Relaxed point defects in MoSe2 (P63/mmc)

Each is one defect in a periodic cell, named by the atoms that it adds and removes. Nearby atoms may have rearranged, and its site needn't be the most stable one. Unless it was free, the lattice is the bulk crystal's, which may come from another functional.

One Se vacancy (Mo24Se47), relaxed in r2SCAN:
71
Lattice="-9.961 -5.751 0 9.961 -5.751 0 0 0 13.6414" pbc="T T T"
Se -3.322 -7.667 1.732
Se 0 -7.665 1.728
Se 3.322 -7.667 1.732
Se -8.299 -4.794 1.728
Se -4.979 -4.793 1.733
Se -1.66 -4.791 1.733
Se 1.66 -4.791 1.733
Se 4.979 -4.793 1.733
Se 8.299 -4.794 1.728
Se -3.322 -1.918 1.733
Se 0 -1.918 1.732
Se 3.322 -1.918 1.733
Mo 0 -9.585 3.377
Mo -4.98 -6.71 3.387
Mo -1.66 -6.71 3.385
Mo 1.66 -6.71 3.385
Mo 4.98 -6.71 3.387
Mo -6.641 -3.834 3.385
Mo -3.32 -3.834 3.388
Mo 0 -3.834 3.387
Mo 3.32 -3.834 3.388
Mo 6.641 -3.834 3.385
Mo -1.66 -0.958 3.385
Mo 1.66 -0.958 3.385
Se -1.656 -10.541 5.037
Se 1.656 -10.541 5.037
Se -3.319 -7.669 5.04
Se 0 -7.672 5.037
Se 3.319 -7.669 5.04
Se -4.982 -4.792 5.042
Se -1.66 -4.794 5.042
Se 1.66 -4.794 5.042
Se 4.982 -4.792 5.042
Se -3.319 -1.916 5.042
Se 0 -1.915 5.04
Se 3.319 -1.916 5.042
Se -3.226 -9.59 8.544
Se 3.226 -9.59 8.544
Se -1.609 -6.788 8.544
Se 1.609 -6.788 8.544
Se -4.959 -6.722 8.525
Se 4.959 -6.722 8.525
Se -8.343 -6.626 8.544
Se 8.343 -6.626 8.544
Se -3.32 -3.834 8.51
Se 0 -3.81 8.525
Se 3.32 -3.834 8.51
Mo -1.588 -10.502 10.243
Mo 1.588 -10.502 10.243
Mo 0 -7.751 10.243
Mo -6.646 -7.659 10.165
Mo -3.286 -7.688 10.191
Mo 3.286 -7.688 10.191
Mo 6.646 -7.659 10.165
Mo -4.991 -4.792 10.165
Mo -1.655 -4.802 10.165
Mo 1.655 -4.802 10.165
Mo 4.991 -4.792 10.165
Mo 0 -1.877 10.191
Se -8.289 -6.688 11.849
Se -4.978 -6.711 11.814
Se -1.636 -6.71 11.849
Se 1.636 -6.71 11.849
Se 4.978 -6.711 11.814
Se 8.289 -6.688 11.849
Se -6.653 -3.855 11.849
Se 6.653 -3.855 11.849
Se -3.32 -3.834 11.811
Se 0 -3.831 11.814
Se 3.32 -3.834 11.811
Se 0 -9.585 11.934
